Relaxed point defects in AgZn2GaSe4 (I-42m)

Each is one defect in a periodic cell, named by the atoms that it adds and removes. Nearby atoms may have rearranged, and its site needn't be the most stable one. Unless it was free, the lattice is the bulk crystal's, which may come from another functional.

One Ga vacancy (Ag8Ga7Se32Zn16, net moment 1 μB), relaxed in r2SCAN:
63
Lattice="-11.6465 0 0 0 -11.6465 0 17.4697 17.4697 11.2088" pbc="T T T"
Ga -8.75 -8.75 0.036
Ga -2.896 -2.896 0.036
Ag 0 -5.823 0.081
Ag -5.823 0 0.081
Se 1.565 -1.565 1.316
Se -1.565 1.565 1.316
Se -4.278 -7.369 1.429
Se -7.369 -4.278 1.429
Se 1.518 -7.419 1.525
Se -1.518 -4.227 1.525
Se -4.227 -1.518 1.525
Se -7.419 1.518 1.525
Zn -2.881 -5.862 2.802
Zn 2.881 -5.784 2.802
Zn -5.862 -2.881 2.802
Zn 0.049 -2.792 2.785
Zn -2.792 0.049 2.785
Zn 2.792 -0.049 2.785
Zn -0.049 2.792 2.785
Zn -5.784 2.881 2.802
Se -4.465 -4.465 4.112
Se -0.871 -0.871 4.089
Se 0.871 0.871 4.089
Se 4.465 4.465 4.112
Se 1.372 -4.395 4.175
Se 4.395 -1.372 4.175
Se -4.395 1.372 4.175
Se -1.372 4.395 4.175
Ga 5.823 0 5.561
Ga 0 5.823 5.561
Ga 5.823 5.823 5.599
Ag 8.883 2.763 5.765
Ag 3.043 3.043 5.755
Ag 8.603 8.603 5.755
Ag 2.763 8.883 5.765
Se 4.429 1.312 7.04
Se 1.312 4.429 7.04
Se 7.213 4.434 7.033
Se 4.434 7.213 7.033
Se 10.334 7.217 7.04
Se 7.217 10.334 7.04
Se 10.477 1.17 7.091
Se 1.17 10.477 7.091
Zn 11.589 2.824 8.418
Zn 5.81 2.887 8.377
Zn 2.887 5.81 8.377
Zn 8.759 5.836 8.377
Zn 5.836 8.759 8.377
Zn 11.704 8.822 8.418
Zn 2.824 11.589 8.418
Zn 8.822 11.704 8.418
Se 4.265 4.265 9.73
Se 7.381 7.381 9.73
Se 10.135 4.302 9.751
Se 13.158 7.344 9.751
Se 4.302 10.135 9.751
Se 10.074 10.074 9.808
Se 7.344 13.158 9.751
Se 13.219 13.219 9.808
Ag 5.823 5.823 11.126
Ga 14.531 8.762 11.134
Ga 8.762 14.531 11.134
Ag 11.646 11.646 11.184
